Relaxed structures from a DFT study of interstitial H in amorphous InGaZnO4 of low density (5.53 g/cm³)

They can include metastable forms and reference structures, such as a clean host or a free molecule. Learned potentials proposed many of the starting structures, and made any amorphous part.

A periodic cell (Ga24HIn24O96Zn24, charge +1), relaxed in HSE06:
169
Lattice="13.1425 0 0 0 13.1425 0 0 0 13.1425" pbc="T T T"
Zn 5.375 4.417 0.038
O 3.694 0.091 0.111
Zn 10.023 7.197 0.246
O 11.284 1.105 0.335
Zn 7.559 2.099 0.272
O 11.909 7.338 0.319
O 5.391 10.761 0.364
O 3.587 5.129 0.551
Ga 6.617 12.101 0.914
O 11.482 4.043 0.96
Ga 8.408 9.646 0.987
Ga 2.336 8.353 1.074
In 11.697 10.01 1.128
O 4.155 7.882 1.157
O 7.044 8.376 1.195
Zn 2.344 3.646 1.256
In 13.014 5.846 1.294
O 2.659 10.158 1.26
O 0.822 12.981 1.259
O 6.215 5.449 1.436
Ga 5.391 9.247 1.475
O 8.063 11.279 1.541
H 11.907 3.397 1.55
Ga 12.246 0.373 1.692
O 9.098 6.19 1.746
O 9.997 8.961 1.67
In 9.395 4.136 1.841
Zn 3.937 0.623 1.946
Ga 4.514 6.164 1.91
O 8.106 2.42 2.113
O 11.512 11.863 2.124
O 3.592 2.458 2.242
Ga 7.29 6.77 2.185
O 5.9 0.036 2.287
O 1.424 7.268 2.296
In 1.526 11.383 2.414
O 0.961 4.387 2.496
O 0.056 9.706 2.524
O 12.188 1.751 2.968
O 11.972 6.805 3.067
O 5.648 9.922 3.161
O 3.638 5.18 3.325
O 3.325 12.434 3.348
O 5.451 7.006 3.369
In 10.058 7.795 3.357
Ga 0.201 8.078 3.429
In 6.941 1.566 3.546
Ga 3.964 3.376 3.731
O 10.266 3.974 3.704
O 8.016 7.483 3.761
In 5.303 11.78 3.906
Ga 1.634 5.184 4.062
O 0.655 12.032 4.139
In 10.443 1.936 4.159
In 11.847 11.342 4.189
In 0.159 2.772 4.389
O 5.618 3.024 4.383
Zn 6.266 8.574 4.447
O 10.814 9.581 4.362
Zn 11.43 5.385 4.492
Ga 4.145 6.559 4.708
O 2.355 3.442 4.774
O 6.138 0.261 4.948
O 10.854 13.058 4.868
O 8.593 1.554 4.993
O 0.017 4.735 4.995
O 2.307 6.564 5.035
In 2.287 12.927 5.129
O 0.205 8.33 5.235
O 10.35 6.851 5.309
Zn 8.401 6.61 5.532
O 4.52 8.209 5.539
O 0.951 1.314 5.804
O 5.266 10.92 5.818
Zn 9.149 12.858 5.818
O 11.643 2.391 5.859
O 3.63 1.325 5.958
Zn 6.083 4.2 5.957
In 11.448 8.566 6.026
O 7.971 11.441 5.958
O 4.903 5.615 6.109
O 7.284 8.103 6.235
Ga 5.429 1.327 6.261
O 7.969 4.886 6.319
Ga 2.325 2.511 6.415
Zn 8.394 2.865 6.398
Zn 1.464 7.467 6.506
O 2.573 11.513 6.499
In 3.712 9.8 6.561
In 12.097 0.404 6.655
O 12.332 11.412 6.651
Zn 8.116 9.72 6.885
Ga 6.45 11.763 6.926
O 6.51 2.603 6.979
In 5.654 7.216 7.21
O 9.934 9.391 7.36
Zn 0.95 10.89 7.373
O 1.948 9.134 7.537
Zn 11.601 3.233 7.616
O 10.09 13.013 7.616
O 5.583 0.07 7.661
O 9.54 3.129 7.974
O 2.24 3.306 7.974
O 11.958 8.015 7.953
Zn 10.836 11.159 8.012
O 4.659 8.725 8.234
O 1.435 6.676 8.325
O 7.008 10.679 8.338
In 8.231 4.989 8.413
O 12.238 1.426 8.505
O 12.426 4.603 8.585
Zn 1.246 4.8 8.718
O 6.575 6.209 8.742
Ga 10.255 8.073 8.671
O 9.854 6.252 8.843
In 9.588 1.318 9.03
O 1.175 11.845 9.05
Ga 0.126 7.654 9.136
Ga 5.899 0.859 9.282
In 2.815 8.671 9.478
O 5.059 2.524 9.566
O 7.657 0.736 9.7
Zn 3.095 2.744 9.652
In 5.745 9.87 9.659
Ga 11.341 5.449 9.761
O 11.432 10.708 9.753
Ga 0.121 1.199 9.998
In 2.96 12.309 9.96
O 9.457 8.831 10.087
O 0.842 8.968 10.223
O 3.857 10.402 10.169
O 2.002 1.179 10.275
O 7.758 4.038 10.253
Zn 5.524 6.688 10.342
O 2.183 4.317 10.527
O 12.254 6.875 10.452
O 3.652 7.136 10.498
O 4.839 13.076 10.471
Ga 6.018 3.586 10.687
In 0.174 10.979 10.691
O 6.499 8.372 10.828
O 9.985 1.337 11.03
O 10.531 4.462 11.047
O 12.756 2.695 11.055
Ga 10.318 10.18 11.179
Ga 8.214 8.101 11.259
O 12.879 13.039 11.297
Zn 8.317 13.098 11.35
O 5.274 5.087 11.358
Ga 8.807 4.753 11.589
O 9.63 11.783 11.729
Ga 1.005 3.603 11.779
O 2.02 11.652 11.788
In 2.721 6.017 11.93
O 8.708 6.511 12.014
Zn 13.016 7.946 11.985
Zn 11.054 13.022 11.966
Zn 5.12 0.848 12.184
In 10.998 2.783 12.248
O 11.985 9.98 12.236
O 5.935 2.683 12.39
O 9.075 9.204 12.464
In 1.621 0.452 12.567
O 1.721 7.787 12.62
O 0.872 5.155 12.727
O 7.01 0.26 12.781
Zn 3.554 11.194 12.931
O 1.753 2.458 12.983
O 8.921 3.523 12.973

A periodic cell (Ga24HIn24O96Zn24, charge +1), relaxed in r2SCAN:
169
Lattice="13.1425 0 0 0 13.1425 0 0 0 13.1425" pbc="T T T"
O 3.711 0.082 0.088
Zn 5.389 4.379 0.115
Zn 7.521 2.145 0.316
Zn 10.138 7.017 0.313
O 11.257 1.116 0.366
O 11.995 7.487 0.373
O 5.389 10.744 0.355
O 3.585 5.081 0.604
O 11.325 4.361 0.739
Ga 6.606 12.099 0.853
Ga 2.351 8.286 1.037
Ga 8.419 9.576 0.987
In 11.801 9.751 1.067
O 4.184 7.846 1.152
O 7.048 8.349 1.198
O 2.663 10.107 1.202
O 8.216 11.344 1.154
Zn 2.385 3.594 1.315
O 0.88 13.025 1.275
In 12.89 5.655 1.38
O 6.218 5.432 1.478
Ga 5.389 9.228 1.473
Ga 12.259 0.319 1.667
O 9.986 8.879 1.652
In 9.523 4.121 1.827
O 9.103 6.187 1.814
Zn 3.949 0.579 1.929
Ga 4.51 6.142 1.951
O 11.586 11.754 2.01
O 8.151 2.408 2.132
Ga 7.298 6.749 2.23
O 3.656 2.42 2.275
O 1.445 7.185 2.254
O 5.944 13.131 2.272
In 1.53 11.347 2.37
O 0.979 4.28 2.559
O 0.095 9.637 2.562
O 12.198 1.598 3.02
O 11.989 6.747 3.096
O 5.757 9.928 3.136
O 3.336 12.398 3.323
O 3.651 5.148 3.366
O 5.444 7.014 3.393
In 10.057 7.752 3.384
Ga 0.263 7.996 3.437
In 6.954 1.563 3.546
O 10.318 3.957 3.739
Ga 3.973 3.339 3.789
O 7.997 7.497 3.806
In 5.313 11.768 3.909
In 10.429 1.887 4.115
Ga 1.65 5.159 4.109
In 11.837 11.306 4.076
O 0.667 11.968 4.13
In 0.148 2.771 4.309
O 10.77 9.567 4.344
O 5.622 2.994 4.467
Zn 6.28 8.581 4.477
Zn 11.428 5.37 4.582
Ga 4.149 6.56 4.734
O 2.362 3.436 4.81
O 10.828 12.987 4.837
O 6.129 0.262 4.944
O 8.587 1.532 5.004
O 0.027 4.719 5.045
O 2.301 6.589 5.029
In 2.279 12.909 5.107
O 0.218 8.303 5.24
O 10.361 6.857 5.362
Zn 8.402 6.62 5.576
O 4.52 8.222 5.556
O 0.924 1.288 5.791
O 11.628 2.349 5.829
O 5.269 10.913 5.819
Zn 9.136 12.832 5.803
O 3.615 1.326 5.942
O 7.939 11.429 5.923
Zn 6.075 4.218 6.027
In 11.474 8.636 6.033
Ga 5.421 1.369 6.232
O 4.879 5.622 6.156
O 7.964 4.88 6.303
O 7.278 8.108 6.275
Ga 2.281 2.479 6.431
Zn 8.402 2.855 6.387
Zn 1.465 7.468 6.527
In 12.096 0.367 6.616
In 3.691 9.828 6.57
O 2.564 11.559 6.559
O 12.311 11.353 6.683
Zn 8.092 9.736 6.887
Ga 6.44 11.791 6.928
O 6.519 2.604 7.029
In 5.619 7.255 7.255
O 9.913 9.42 7.36
Zn 0.928 10.88 7.389
Zn 11.622 3.262 7.503
O 5.559 0.098 7.643
O 1.94 9.141 7.552
O 10.077 13.018 7.568
O 9.559 3.171 7.945
O 2.186 3.274 7.997
O 11.964 8.083 7.985
Zn 10.789 11.173 8.016
O 1.422 6.674 8.323
O 4.666 8.831 8.259
In 8.23 4.955 8.41
O 7.037 10.732 8.357
O 12.168 1.427 8.518
O 12.433 4.594 8.506
Ga 10.23 8.062 8.626
Zn 1.242 4.809 8.696
O 6.578 6.2 8.739
O 9.852 6.252 8.803
In 9.729 1.355 9.002
O 1.165 11.82 9.069
Ga 5.919 0.948 9.228
Ga 0.13 7.667 9.158
In 2.815 8.738 9.534
O 7.692 0.871 9.628
O 5.026 2.593 9.554
Zn 3.073 2.744 9.664
Ga 11.322 5.389 9.693
In 5.781 9.921 9.709
O 11.263 11.038 9.845
Ga 0.1 1.26 10.002
In 2.962 12.326 9.955
O 9.545 8.827 10.096
O 0.822 9.001 10.214
O 1.991 1.198 10.275
O 7.675 4.104 10.282
Zn 5.59 6.711 10.337
O 12.293 6.761 10.439
O 3.72 7.13 10.373
O 3.902 10.42 10.355
O 4.858 13.132 10.422
O 2.202 4.346 10.533
Ga 5.945 3.651 10.709
In 0.138 10.995 10.729
O 6.575 8.362 10.814
O 10.449 4.355 10.89
O 10.022 1.333 11.045
O 12.759 2.768 11.053
Ga 10.291 10.227 11.213
Zn 8.295 0.286 11.339
Ga 8.293 8.087 11.262
O 12.896 13.107 11.313
O 5.185 5.15 11.432
Ga 8.806 4.741 11.591
Ga 0.989 3.698 11.799
O 1.998 11.677 11.79
In 2.945 5.96 11.878
O 9.473 11.895 11.938
O 8.813 6.513 12.049
Zn 0.102 7.287 12.044
Zn 11.102 13.058 11.987
Zn 5.092 0.876 12.149
O 11.882 10.284 12.248
In 11.041 2.873 12.341
O 5.891 2.708 12.391
O 9.039 9.317 12.41
O 1.914 7.755 12.504
In 1.631 0.498 12.562
O 0.796 5.301 12.679
O 6.98 0.323 12.766
Zn 3.554 11.139 12.841
H 9.095 11.699 12.845
O 1.762 2.533 12.98
O 8.861 3.507 12.961

A periodic cell (Ga24HIn24O96Zn24, charge +1), relaxed in r2SCAN:
169
Lattice="13.1425 0 0 0 13.1425 0 0 0 13.1425" pbc="T T T"
O 3.712 0.079 0.079
Zn 5.356 4.393 0.082
Zn 10.025 7.097 0.225
Zn 7.465 2.142 0.289
O 5.397 10.733 0.305
O 11.239 1.017 0.396
O 11.897 7.454 0.378
O 3.553 5.081 0.595
O 11.292 4.254 0.756
Ga 6.592 12.092 0.816
Ga 8.368 9.54 0.951
O 8.214 11.321 1.022
In 11.807 9.715 1.106
Ga 2.189 8.346 1.247
O 6.967 8.36 1.192
Zn 2.402 3.549 1.278
In 12.815 5.587 1.342
O 4.059 7.845 1.264
O 2.838 10.136 1.287
O 0.931 13.055 1.301
O 6.178 5.442 1.451
Ga 5.275 9.249 1.471
Ga 12.296 0.292 1.695
O 9.946 8.969 1.705
In 9.449 4.143 1.793
O 9.048 6.219 1.756
Zn 3.964 0.587 1.917
Ga 4.479 6.143 1.955
O 8.075 2.452 2.099
O 11.804 11.665 2.125
O 3.712 2.436 2.24
Ga 7.236 6.768 2.231
O 0.44 9.345 2.194
O 5.965 13.117 2.254
In 1.575 11.351 2.35
O 0.97 4.204 2.478
O 1.461 6.943 2.495
O 12.241 1.574 3.046
O 11.921 6.733 3.034
O 5.743 9.94 3.119
In 10.029 7.728 3.338
O 3.353 12.451 3.341
O 3.638 5.15 3.36
O 5.468 6.979 3.413
Ga 0.185 7.945 3.447
In 6.949 1.579 3.54
O 10.255 3.985 3.708
Ga 3.939 3.334 3.787
O 7.989 7.513 3.796
Ga 1.651 5.348 3.895
In 5.317 11.78 3.894
In 10.478 1.944 4.128
In 0.235 2.848 4.227
O 11.05 9.48 4.221
In 11.889 11.363 4.248
O 0.785 11.748 4.193
O 5.59 2.982 4.484
Zn 11.405 5.354 4.542
Zn 6.27 8.598 4.465
O 2.333 3.413 4.771
Ga 4.181 6.541 4.773
O 6.148 0.268 4.937
O 0.054 4.824 4.889
O 10.839 13.046 4.866
O 8.611 1.566 4.983
O 2.374 6.5 5.146
In 2.306 12.89 5.142
O 0.248 8.247 5.237
O 10.346 6.849 5.332
Zn 8.389 6.63 5.562
O 4.55 8.23 5.559
O 0.923 1.262 5.768
O 11.681 2.444 5.818
O 5.286 10.909 5.801
Zn 9.133 12.897 5.829
O 7.975 11.455 5.935
O 3.615 1.328 5.968
Zn 6.091 4.202 6.02
In 11.493 8.559 6.013
Ga 5.424 1.382 6.219
O 4.948 5.633 6.188
O 7.973 4.895 6.308
O 7.307 8.132 6.275
Ga 2.269 2.491 6.404
Zn 8.421 2.873 6.383
Zn 1.503 7.441 6.545
In 12.121 0.455 6.632
In 3.705 9.83 6.573
O 12.329 11.415 6.639
O 2.624 11.597 6.653
Zn 8.111 9.758 6.903
Ga 6.449 11.802 6.908
O 6.546 2.597 7.023
In 5.666 7.275 7.265
O 9.954 9.429 7.301
Zn 0.94 10.901 7.379
Zn 11.622 3.317 7.516
O 1.929 9.151 7.531
O 5.57 0.102 7.623
O 10.101 13.041 7.583
O 9.573 3.186 7.943
O 2.154 3.275 7.98
O 11.965 8.074 7.986
Zn 10.821 11.194 7.998
O 4.648 8.801 8.271
O 7.017 10.726 8.34
In 8.216 4.979 8.41
O 1.446 6.704 8.382
O 12.162 1.468 8.532
O 12.438 4.644 8.525
Ga 10.224 8.084 8.608
Zn 1.254 4.824 8.71
O 6.603 6.266 8.798
O 9.845 6.27 8.799
In 9.717 1.381 9.015
O 1.112 11.817 9.075
Ga 5.91 0.947 9.212
Ga 0.106 7.659 9.184
O 5.002 2.585 9.526
In 2.79 8.724 9.506
O 7.686 0.858 9.614
Zn 3.048 2.749 9.649
Ga 11.298 5.401 9.714
In 5.752 9.943 9.7
O 11.284 10.939 9.822
In 2.934 12.326 9.92
Ga 0.081 1.239 10.015
O 9.442 8.868 10.027
O 7.664 4.039 10.231
O 1.974 1.187 10.261
O 0.816 8.97 10.262
O 3.86 10.431 10.296
Zn 5.531 6.74 10.372
O 4.841 13.122 10.395
O 2.188 4.36 10.531
O 12.22 6.808 10.463
O 3.671 7.203 10.521
Ga 5.92 3.65 10.678
In 0.131 10.971 10.748
O 6.517 8.406 10.849
O 10.442 4.311 10.875
O 10.016 1.277 11.06
O 12.737 2.733 11.078
Ga 8.239 8.053 11.196
Ga 10.283 10.17 11.203
Zn 8.277 0.238 11.317
O 12.874 13.08 11.319
O 5.185 5.148 11.405
Ga 8.783 4.687 11.545
Ga 0.974 3.688 11.777
O 1.993 11.664 11.79
O 9.43 11.809 11.883
In 2.831 6.027 11.968
O 8.749 6.464 11.957
Zn 11.077 12.978 12.005
Zn 5.069 0.878 12.115
Zn 0.023 7.363 12.063
O 11.852 10.29 12.28
O 5.853 2.707 12.362
In 11.011 2.803 12.352
O 9.111 9.133 12.43
In 1.635 0.486 12.552
O 0.741 5.297 12.647
O 6.959 0.32 12.734
O 1.773 7.778 12.719
Zn 3.558 11.141 12.828
H 9.027 11.623 12.798
O 1.775 2.52 12.934
O 8.836 3.473 12.928

A periodic cell (Ga24HIn24O96Zn24, charge +1), relaxed in r2SCAN:
169
Lattice="13.1425 0 0 0 13.1425 0 0 0 13.1425" pbc="T T T"
O 3.727 0.058 0.091
Zn 5.338 4.405 0.057
Zn 10.018 7.074 0.212
Zn 7.463 2.147 0.297
O 5.404 10.726 0.305
O 11.249 1.05 0.405
O 11.875 7.458 0.386
O 3.548 5.104 0.581
O 11.288 4.289 0.757
Ga 6.593 12.09 0.819
Ga 8.35 9.533 0.948
O 8.217 11.317 1.017
O 6.954 8.353 1.19
In 11.775 9.747 1.153
Zn 2.383 3.579 1.267
In 12.825 5.646 1.278
O 4.043 7.851 1.252
Ga 2.178 8.368 1.274
O 2.85 10.146 1.314
O 0.916 13.037 1.296
O 6.171 5.436 1.448
Ga 5.267 9.246 1.476
Ga 12.295 0.311 1.704
O 9.924 8.997 1.728
In 9.451 4.148 1.797
O 9.041 6.225 1.755
Zn 3.973 0.605 1.921
Ga 4.474 6.147 1.941
O 8.08 2.452 2.105
O 11.757 11.691 2.121
O 3.699 2.451 2.227
Ga 7.224 6.762 2.232
O 0.425 9.378 2.212
O 5.968 13.117 2.257
In 1.59 11.364 2.369
O 0.962 4.235 2.476
O 1.463 6.979 2.52
O 11.922 6.747 3.029
O 12.249 1.585 3.058
O 5.746 9.943 3.119
In 10.024 7.72 3.33
O 3.355 12.465 3.349
O 3.634 5.161 3.354
O 5.462 6.992 3.398
In 6.953 1.579 3.547
Ga 0.166 7.971 3.458
O 10.252 3.996 3.715
Ga 3.936 3.344 3.774
O 7.983 7.507 3.798
Ga 1.644 5.38 3.881
In 5.315 11.782 3.899
In 10.488 1.96 4.144
In 0.247 2.872 4.224
O 11.083 9.477 4.203
O 0.773 11.776 4.193
In 11.884 11.376 4.254
O 5.585 2.981 4.473
Zn 11.418 5.364 4.529
Zn 6.276 8.599 4.465
O 2.339 3.404 4.769
Ga 4.187 6.541 4.767
O 6.153 0.264 4.944
O 0.063 4.843 4.9
O 10.845 13.059 4.877
O 8.617 1.567 4.988
O 2.384 6.498 5.155
In 2.306 12.897 5.152
O 10.351 6.857 5.329
O 0.254 8.254 5.252
Zn 8.397 6.625 5.562
O 4.564 8.225 5.561
O 0.926 1.265 5.776
O 11.691 2.461 5.832
O 5.291 10.902 5.804
Zn 9.137 12.904 5.84
O 7.989 11.452 5.942
O 3.619 1.316 5.992
Zn 6.098 4.191 6.008
In 11.493 8.566 6.012
Ga 5.428 1.373 6.231
O 4.962 5.628 6.174
O 7.977 4.895 6.312
O 7.32 8.129 6.28
Ga 2.276 2.493 6.405
Zn 8.429 2.876 6.386
Zn 1.508 7.435 6.549
In 12.129 0.467 6.639
In 3.715 9.814 6.582
O 12.329 11.418 6.647
O 2.623 11.573 6.636
Zn 8.122 9.753 6.91
Ga 6.457 11.793 6.907
O 6.552 2.593 7.018
In 5.684 7.257 7.264
O 9.967 9.435 7.31
Zn 0.94 10.891 7.368
Zn 11.63 3.334 7.535
O 1.93 9.143 7.546
O 5.579 0.089 7.63
O 10.107 13.044 7.594
O 9.582 3.186 7.944
O 2.164 3.271 7.982
O 11.976 8.075 7.983
Zn 10.828 11.201 8.014
O 4.647 8.763 8.279
O 7.014 10.712 8.34
In 8.222 4.981 8.414
O 1.468 6.696 8.396
O 12.168 1.469 8.543
O 12.443 4.661 8.557
Ga 10.235 8.079 8.611
Zn 1.262 4.809 8.734
O 6.604 6.26 8.813
O 9.85 6.27 8.805
In 9.712 1.386 9.02
O 1.118 11.816 9.064
Ga 5.921 0.911 9.229
Ga 0.104 7.622 9.179
O 5.016 2.55 9.532
In 2.788 8.689 9.503
O 7.698 0.814 9.623
Zn 3.064 2.74 9.645
Ga 11.306 5.426 9.75
In 5.745 9.931 9.696
O 11.288 10.946 9.848
In 2.942 12.315 9.916
Ga 0.092 1.226 10.018
O 9.446 8.864 10.029
O 7.693 3.993 10.214
O 1.982 1.171 10.259
O 0.796 8.95 10.28
O 3.844 10.413 10.266
Zn 5.507 6.733 10.39
O 4.852 13.088 10.412
O 2.194 4.34 10.523
O 12.207 6.849 10.491
O 3.646 7.205 10.594
Ga 5.945 3.622 10.671
In 0.139 10.982 10.731
O 6.509 8.401 10.849
O 10.448 4.316 10.886
O 10.009 1.293 11.067
O 12.748 2.704 11.098
Ga 8.233 8.045 11.188
Ga 10.306 10.134 11.216
Zn 8.3 0.22 11.336
O 12.877 13.058 11.328
O 5.246 5.128 11.387
Ga 8.775 4.675 11.541
Ga 1.011 3.637 11.777
O 2.001 11.647 11.79
O 8.739 6.454 11.945
O 9.512 11.792 11.936
In 2.7 6.073 12.011
Zn 13.03 7.867 12.013
Zn 11.082 13.036 12.002
Zn 5.075 0.871 12.123
O 11.941 10.025 12.236
O 5.854 2.694 12.368
In 11.023 2.834 12.365
O 9.108 9.117 12.433
In 1.653 0.464 12.559
O 6.974 0.312 12.736
O 0.805 5.208 12.69
O 1.666 7.817 12.771
Zn 3.565 11.139 12.845
H 9.078 11.617 12.843
O 1.829 2.481 12.934
O 8.836 3.475 12.934

A periodic cell (Ga24HIn24O96Zn24, charge +1), relaxed in HSE06:
169
Lattice="13.1425 0 0 0 13.1425 0 0 0 13.1425" pbc="T T T"
O 3.699 0.098 0.108
Zn 5.377 4.406 0.085
Zn 7.509 2.155 0.321
Zn 10.132 6.983 0.318
O 11.268 1.123 0.365
O 11.981 7.464 0.384
O 5.381 10.755 0.383
O 3.579 5.104 0.58
O 11.313 4.351 0.748
Ga 6.607 12.105 0.872
Ga 2.337 8.287 1.042
Ga 8.418 9.577 0.985
In 11.787 9.753 1.072
O 8.211 11.34 1.149
O 4.17 7.87 1.178
O 7.046 8.361 1.208
O 2.624 10.11 1.225
Zn 2.382 3.602 1.298
O 0.868 13.016 1.276
In 12.878 5.643 1.379
O 6.206 5.455 1.453
Ga 5.39 9.236 1.49
Ga 12.254 0.327 1.675
O 9.982 8.889 1.661
In 9.516 4.109 1.829
O 9.089 6.166 1.81
Ga 4.507 6.155 1.938
Zn 3.944 0.586 1.953
O 11.584 11.761 2.019
O 8.125 2.426 2.135
Ga 7.295 6.749 2.22
O 3.648 2.431 2.263
O 1.428 7.199 2.258
O 5.942 13.132 2.286
In 1.499 11.347 2.383
O 0.98 4.295 2.543
O 0.07 9.635 2.555
O 12.199 1.594 3.039
O 11.969 6.746 3.086
O 5.758 9.948 3.145
O 3.65 5.159 3.345
O 3.326 12.399 3.34
O 5.449 7.01 3.385
In 10.054 7.764 3.383
Ga 0.238 7.997 3.428
In 6.956 1.572 3.555
O 10.311 3.934 3.732
Ga 3.977 3.356 3.764
O 8.006 7.488 3.791
In 5.303 11.778 3.92
In 10.444 1.885 4.146
Ga 1.648 5.149 4.096
In 11.819 11.313 4.075
O 0.652 11.955 4.137
In 0.152 2.756 4.325
O 5.627 3.013 4.424
O 10.785 9.565 4.36
Zn 6.278 8.577 4.463
Zn 11.424 5.359 4.553
Ga 4.144 6.563 4.72
O 2.373 3.431 4.793
O 6.129 0.27 4.936
O 10.829 12.983 4.852
O 8.595 1.537 5
O 0.025 4.699 5.017
O 2.302 6.569 5.024
In 2.264 12.899 5.111
O 0.196 8.277 5.232
O 10.357 6.852 5.344
O 4.515 8.225 5.535
Zn 8.4 6.612 5.562
O 0.938 1.293 5.779
O 11.64 2.336 5.846
O 5.257 10.928 5.825
Zn 9.133 12.836 5.816
O 3.618 1.309 5.947
O 7.938 11.432 5.941
Zn 6.075 4.214 5.994
In 11.464 8.6 6.033
O 4.891 5.629 6.13
Ga 5.417 1.341 6.243
O 7.964 4.878 6.315
O 7.28 8.106 6.258
Ga 2.299 2.478 6.415
Zn 8.386 2.85 6.398
Zn 1.462 7.46 6.514
O 2.566 11.535 6.529
In 12.088 0.365 6.635
In 3.699 9.817 6.561
O 12.326 11.388 6.72
Zn 8.105 9.73 6.887
Ga 6.439 11.77 6.942
O 6.5 2.602 6.999
In 5.631 7.244 7.222
O 9.924 9.406 7.367
Zn 0.949 10.886 7.406
Zn 11.609 3.226 7.546
O 1.957 9.131 7.534
O 10.072 13.024 7.589
O 5.58 0.088 7.653
O 9.541 3.15 7.963
O 2.204 3.281 7.974
O 11.963 8.071 7.982
Zn 10.808 11.173 8.032
O 4.671 8.789 8.232
O 1.41 6.672 8.316
In 8.227 4.967 8.41
O 7.025 10.704 8.359
O 12.183 1.413 8.526
O 12.425 4.585 8.516
Ga 10.241 8.058 8.637
Zn 1.238 4.803 8.681
O 6.573 6.198 8.714
O 9.852 6.248 8.804
In 9.69 1.342 9.014
O 1.18 11.814 9.092
Ga 5.906 0.929 9.246
Ga 0.13 7.667 9.156
In 2.813 8.731 9.502
O 7.677 0.85 9.646
O 5.032 2.579 9.557
Zn 3.067 2.745 9.651
Ga 11.323 5.39 9.696
In 5.771 9.873 9.681
O 11.277 11.018 9.863
Ga 0.102 1.248 10.014
In 2.961 12.319 9.979
O 9.565 8.81 10.114
O 0.833 9.006 10.189
O 3.898 10.419 10.25
O 1.988 1.197 10.276
O 7.675 4.12 10.277
Zn 5.575 6.704 10.312
O 12.296 6.761 10.431
O 3.708 7.15 10.386
O 4.838 13.137 10.439
O 2.19 4.348 10.535
Ga 5.95 3.644 10.7
In 0.148 10.985 10.734
O 6.585 8.35 10.796
O 10.459 4.363 10.905
O 10.013 1.326 11.042
O 12.753 2.75 11.07
Ga 10.305 10.213 11.227
Ga 8.296 8.084 11.265
O 12.905 13.091 11.319
Zn 8.293 0.26 11.354
O 5.174 5.139 11.398
Ga 8.81 4.734 11.589
Ga 0.986 3.687 11.796
O 2.013 11.679 11.803
In 2.926 5.966 11.864
O 9.486 11.883 11.95
O 8.809 6.506 12.042
Zn 11.106 13.068 11.986
Zn 0.084 7.26 12.058
Zn 5.088 0.881 12.163
In 11.038 2.873 12.346
O 11.893 10.261 12.26
O 5.893 2.719 12.386
O 9.032 9.316 12.41
O 1.897 7.737 12.519
In 1.625 0.494 12.57
O 0.777 5.284 12.681
O 6.975 0.323 12.78
Zn 3.536 11.174 12.921
H 9.107 11.69 12.851
O 1.756 2.523 12.972
O 8.866 3.503 12.957
